Relaxed structures: Fd-3m Si(111) on Pbam Ca2SnO4(010)

3 cells of Si(111) on 2 of Ca2SnO4(010), with [11-2] along [001]; the film is strained by −0.2% and −1.7% in the plane and +0.6% along its normal. The learned potential PET-MAD placed the film on the substrate, for up to three pairs of terminations. DFT then relaxed up to 6 Å on each side of the interface, with the rest of the substrate held and the rest of the film rigid, and the same atoms of each slab alone.

The interface (Ca16H3O32Si48Sn8), relaxed in r2SCAN+rVV10:
107
Lattice="-6.5358 0 0 -3.2679 -5.7479 0 0 0 57.6" pbc="T T F"
O -8.17 -5.042 6.83
O -4.902 -5.042 6.83
Ca -6.535 -3.573 6.833
Ca -3.267 -3.573 6.833
O -4.902 -2.159 7.81
O -1.634 -2.159 7.81
Ca -6.535 -0.454 7.958
Ca -3.267 -0.454 7.958
O -6.537 -4.192 9.279
O -3.269 -4.192 9.279
Sn -8.17 -2.888 9.715
Sn -4.902 -2.888 9.715
O -6.536 -1.583 10.189
O -3.268 -1.583 10.189
Ca -6.536 -5.345 11.471
Ca -3.268 -5.345 11.471
O -8.17 -3.66 11.583
O -4.902 -3.66 11.583
O -4.902 -0.786 12.682
O -1.634 -0.786 12.682
Ca -6.536 -2.471 12.794
Ca -3.268 -2.471 12.794
O -6.536 -4.443 14.078
O -3.268 -4.443 14.078
Sn -4.902 0 14.553
Sn -1.634 0 14.553
O -6.536 -1.305 15.028
O -3.268 -1.305 15.028
Ca -6.536 -3.277 16.312
Ca -3.268 -3.277 16.312
O -8.17 -4.962 16.423
O -4.902 -4.962 16.423
O -4.902 -2.088 17.523
O -1.634 -2.088 17.523
Ca -6.536 -0.403 17.634
Ca -3.268 -0.403 17.634
O -6.536 -4.179 18.918
O -3.268 -4.179 18.918
Sn -4.902 -2.874 19.393
Sn -1.634 -2.874 19.393
O -6.532 -1.565 19.861
O -3.272 -1.566 19.872
Ca -6.554 -5.345 21.134
Ca -3.26 -5.343 21.136
O -8.171 -3.652 21.243
O -4.91 -3.667 21.258
O -4.895 -0.829 22.421
O -1.613 -0.806 22.419
Ca -6.529 -2.486 22.498
Ca -3.255 -2.456 22.501
O -3.242 -4.501 23.432
O -6.652 -4.524 23.524
Sn -4.946 -5.422 24.092
Sn -8.223 -5.681 24.219
O -5.879 -2.034 24.761
O -3.06 -1.25 24.853
Si -5.811 -2.689 26.268
Si -2.691 -1.139 26.49
Si -8.942 -4.922 26.592
Si -4.754 -4.832 26.856
Si -7.934 -2.933 27.238
Si -4.739 -1.049 27.541
Si -4.723 -4.814 29.435
Si -7.966 -2.908 29.598
Si -4.711 -1.021 29.81
Si -6.859 -4.811 30.403
Si -3.622 -2.973 30.412
Si -6.949 -0.963 30.405
Si -6.896 -4.839 32.761
Si -3.628 -2.923 32.761
Si -6.896 -1.007 32.761
Si -9.083 -4.839 33.563
Si -5.815 -2.923 33.563
Si -2.547 -1.007 33.563
Si -9.075 -4.839 35.915
Si -5.807 -2.923 35.915
Si -2.539 -1.007 35.915
Si -4.726 -4.839 36.717
Si -7.994 -2.923 36.717
Si -4.726 -1.007 36.717
Si -4.718 -4.839 39.07
Si -7.986 -2.923 39.07
Si -4.718 -1.007 39.07
Si -6.905 -4.839 39.871
Si -3.637 -2.923 39.871
Si -6.905 -1.007 39.871
Si -6.896 -4.839 42.224
Si -3.628 -2.923 42.224
Si -6.896 -1.007 42.224
Si -9.083 -4.839 43.025
Si -5.815 -2.923 43.025
Si -2.547 -1.007 43.025
Si -9.088 -4.841 45.372
Si -5.82 -2.925 45.372
Si -2.552 -1.009 45.372
Si -4.741 -4.84 46.17
Si -8.009 -2.924 46.17
Si -4.741 -1.008 46.17
Si -4.748 -4.839 48.517
Si -8.016 -2.923 48.517
Si -4.748 -1.007 48.517
Si -6.937 -4.839 49.288
Si -3.669 -2.923 49.288
Si -6.937 -1.007 49.288
H -6.941 -4.837 50.782
H -3.673 -2.921 50.782
H -6.941 -1.005 50.782

The strained slab of Fd-3m Si(111) alone (H3Si48), relaxed in r2SCAN+rVV10:
51
Lattice="-6.5358 0 0 -3.2679 -5.7479 0 0 0 38.4" pbc="T T F"
Si -5.803 -2.927 6.729
Si -9.073 -4.841 7.638
Si -2.537 -1.006 7.639
Si -4.81 -4.696 7.94
Si -7.826 -2.924 7.93
Si -4.811 -1.151 7.928
Si -4.741 -4.83 10.326
Si -7.999 -2.918 10.321
Si -4.741 -1.005 10.321
Si -6.932 -4.84 11.123
Si -3.652 -2.917 11.12
Si -6.931 -0.996 11.123
Si -6.929 -4.837 13.476
Si -3.661 -2.921 13.476
Si -6.929 -1.005 13.476
Si -9.116 -4.837 14.277
Si -5.848 -2.921 14.277
Si -2.58 -1.005 14.277
Si -9.107 -4.837 16.63
Si -5.839 -2.921 16.63
Si -2.572 -1.005 16.63
Si -4.759 -4.837 17.431
Si -8.026 -2.921 17.431
Si -4.759 -1.005 17.431
Si -4.75 -4.837 19.784
Si -8.018 -2.921 19.784
Si -4.75 -1.005 19.784
Si -6.937 -4.837 20.586
Si -3.669 -2.921 20.586
Si -6.937 -1.005 20.586
Si -6.929 -4.837 22.938
Si -3.661 -2.921 22.938
Si -6.929 -1.005 22.938
Si -9.116 -4.837 23.74
Si -5.848 -2.921 23.74
Si -2.58 -1.005 23.74
Si -9.121 -4.839 26.086
Si -5.853 -2.923 26.086
Si -2.585 -1.007 26.086
Si -4.774 -4.838 26.885
Si -8.042 -2.922 26.885
Si -4.774 -1.006 26.885
Si -4.781 -4.837 29.232
Si -8.049 -2.921 29.232
Si -4.781 -1.005 29.232
Si -6.97 -4.837 30.003
Si -3.702 -2.921 30.003
Si -6.97 -1.005 30.003
H -6.974 -4.835 31.496
H -3.706 -2.919 31.496
H -6.974 -1.003 31.496

The interface (Ca16H3O32Si48Sn8), relaxed in r2SCAN+rVV10:
107
Lattice="-6.5358 0 0 -3.2679 -5.7479 0 0 0 57.6" pbc="T T F"
O -6.536 -4.664 6.61
O -3.268 -4.664 6.61
Sn -4.903 -0.036 7.222
Sn -1.635 -0.036 7.222
O -6.536 -1.327 7.589
O -3.268 -1.327 7.589
Ca -6.536 -3.281 8.792
Ca -3.268 -3.281 8.792
O -8.171 -4.953 9.046
O -4.904 -4.953 9.046
O -4.904 -2.093 10.058
O -1.636 -2.093 10.058
Ca -6.537 -0.406 10.244
Ca -3.269 -0.406 10.244
O -6.536 -4.179 11.49
O -3.268 -4.179 11.49
Sn -4.902 -2.874 11.932
Sn -1.634 -2.874 11.932
O -6.536 -1.569 12.407
O -3.268 -1.569 12.407
Ca -6.536 -5.345 13.69
Ca -3.268 -5.345 13.69
O -8.17 -3.66 13.802
O -4.902 -3.66 13.802
O -4.902 -0.786 14.901
O -1.634 -0.786 14.901
Ca -6.536 -2.471 15.013
Ca -3.268 -2.471 15.013
O -6.536 -4.443 16.297
O -3.268 -4.443 16.297
Sn -4.902 0 16.772
Sn -1.634 0 16.772
O -6.536 -1.305 17.247
O -3.268 -1.305 17.247
Ca -6.536 -3.277 18.531
Ca -3.268 -3.277 18.531
O -8.17 -4.962 18.642
O -4.902 -4.962 18.642
O -4.903 -2.091 19.755
O -1.632 -2.084 19.785
Ca -6.534 -0.406 19.834
Ca -3.268 -0.411 19.816
O -6.553 -4.235 21.161
O -3.251 -4.229 21.167
Sn -4.901 -2.953 21.575
Sn -8.169 -2.928 21.63
O -6.512 -1.632 22.23
O -3.288 -1.632 22.219
Ca -6.555 -5.383 23.365
Ca -3.281 -5.395 23.449
O -4.904 -3.806 23.428
O -8.166 -3.748 23.54
Ca -3.305 -2.469 24.538
Ca -6.429 -2.5 24.561
O -4.886 -0.523 24.917
O -1.599 -1.053 25.016
Si -8.097 -5.704 26.551
Si -4.779 -3.633 26.724
Si -1.58 -1.448 26.706
Si -7.059 -3.62 27.288
Si -3.655 -5.444 27.582
Si -3.748 -1.732 27.594
Si -7.005 -3.593 29.71
Si -3.667 -5.508 29.9
Si -3.678 -1.656 29.907
Si -5.89 -5.465 30.614
Si -2.597 -3.584 30.644
Si -5.895 -1.707 30.615
Si -5.889 -5.504 32.977
Si -2.621 -3.588 32.977
Si -5.889 -1.672 32.977
Si -8.076 -5.505 33.779
Si -4.808 -3.588 33.779
Si -1.54 -1.672 33.779
Si -8.068 -5.504 36.131
Si -4.8 -3.588 36.131
Si -1.532 -1.672 36.131
Si -3.719 -5.505 36.933
Si -6.987 -3.588 36.933
Si -3.719 -1.672 36.933
Si -3.711 -5.504 39.286
Si -6.979 -3.588 39.286
Si -3.711 -1.672 39.286
Si -5.898 -5.505 40.087
Si -2.63 -3.588 40.087
Si -5.898 -1.672 40.087
Si -5.889 -5.504 42.44
Si -2.621 -3.588 42.44
Si -5.889 -1.672 42.44
Si -8.076 -5.505 43.241
Si -4.808 -3.588 43.241
Si -1.54 -1.672 43.241
Si -8.081 -5.506 45.588
Si -4.813 -3.59 45.588
Si -1.545 -1.674 45.588
Si -3.734 -5.505 46.386
Si -7.002 -3.589 46.386
Si -3.734 -1.673 46.386
Si -3.741 -5.505 48.733
Si -7.009 -3.589 48.733
Si -3.741 -1.673 48.733
Si -5.93 -5.505 49.504
Si -2.662 -3.588 49.504
Si -5.93 -1.673 49.504
H -5.934 -5.502 50.998
H -2.667 -3.586 50.998
H -5.934 -1.67 50.998

The interface (Ca16H3O32Si48Sn8), relaxed in r2SCAN+rVV10:
107
Lattice="-6.5358 0 0 -3.2679 -5.7479 0 0 0 60.48" pbc="T T F"
O -4.905 -1.869 7.893
O -1.637 -1.869 7.893
Ca -6.538 -0.511 8.129
Ca -3.27 -0.511 8.129
O -6.536 -4.233 9.198
O -3.268 -4.233 9.198
Sn -8.17 -2.897 9.628
Sn -4.902 -2.897 9.628
O -6.537 -1.609 10.209
O -3.268 -1.609 10.209
Ca -6.535 -5.338 11.45
Ca -3.267 -5.338 11.45
O -8.17 -3.673 11.51
O -4.902 -3.673 11.51
O -4.903 -0.788 12.627
O -1.635 -0.788 12.627
Ca -6.536 -2.471 12.723
Ca -3.268 -2.471 12.723
O -6.536 -4.443 14.007
O -3.268 -4.443 14.007
Sn -4.902 0 14.482
Sn -1.634 0 14.482
O -6.536 -1.305 14.957
O -3.268 -1.305 14.957
Ca -6.536 -3.277 16.241
Ca -3.268 -3.277 16.241
O -8.17 -4.962 16.352
O -4.902 -4.962 16.352
O -4.902 -2.088 17.452
O -1.634 -2.088 17.452
Ca -6.536 -0.403 17.563
Ca -3.268 -0.403 17.563
O -6.536 -4.179 18.847
O -3.268 -4.179 18.847
Sn -4.902 -2.874 19.322
Sn -1.634 -2.874 19.322
O -6.536 -1.569 19.797
O -3.268 -1.569 19.797
Ca -6.537 -5.338 21.073
Ca -3.268 -5.337 21.077
O -8.17 -3.652 21.203
O -4.903 -3.644 21.187
O -1.635 -0.741 22.236
O -4.902 -0.722 22.346
Ca -6.534 -2.436 22.369
Ca -3.272 -2.436 22.369
O -6.386 -4.381 23.829
O -3.42 -4.385 23.819
Sn -1.636 -0.043 24.161
Sn -4.902 -0.034 24.284
O -6.651 -1.367 24.526
O -3.155 -1.369 24.524
Ca -6.382 -3.156 25.784
Ca -3.41 -3.169 25.782
O -4.895 -4.944 26.385
O -8.166 -3.461 26.809
Si -4.879 -1.486 28.018
Si -4.89 -5.26 28.055
Si -8.175 -3.415 28.453
Si -7.056 -5.395 29
Si -7.03 -1.428 28.96
Si -3.886 -3.363 29.081
Si -7.064 -1.426 31.335
Si -7.043 -5.321 31.358
Si -3.822 -3.386 31.414
Si -9.239 -5.295 32.175
Si -6.014 -3.371 32.167
Si -2.705 -1.472 32.178
Si -9.266 -5.284 34.528
Si -5.998 -3.368 34.528
Si -2.73 -1.452 34.528
Si -4.917 -5.284 35.329
Si -8.185 -3.368 35.329
Si -4.917 -1.452 35.329
Si -4.908 -5.284 37.682
Si -8.176 -3.368 37.682
Si -4.908 -1.452 37.682
Si -7.095 -5.284 38.484
Si -3.828 -3.368 38.484
Si -7.095 -1.452 38.484
Si -7.087 -5.284 40.836
Si -3.819 -3.368 40.836
Si -7.087 -1.452 40.836
Si -9.274 -5.284 41.638
Si -6.006 -3.368 41.638
Si -2.738 -1.452 41.638
Si -9.266 -5.284 43.991
Si -5.998 -3.368 43.991
Si -2.73 -1.452 43.991
Si -4.917 -5.284 44.792
Si -8.185 -3.368 44.792
Si -4.917 -1.452 44.792
Si -4.922 -5.286 47.138
Si -8.19 -3.37 47.138
Si -4.922 -1.454 47.138
Si -7.111 -5.285 47.937
Si -3.843 -3.369 47.937
Si -7.111 -1.453 47.937
Si -7.117 -5.284 50.284
Si -3.85 -3.368 50.284
Si -7.117 -1.452 50.284
Si -9.307 -5.284 51.055
Si -6.039 -3.368 51.055
Si -2.771 -1.452 51.055
H -9.311 -5.282 52.549
H -6.043 -3.366 52.549
H -2.775 -1.45 52.549
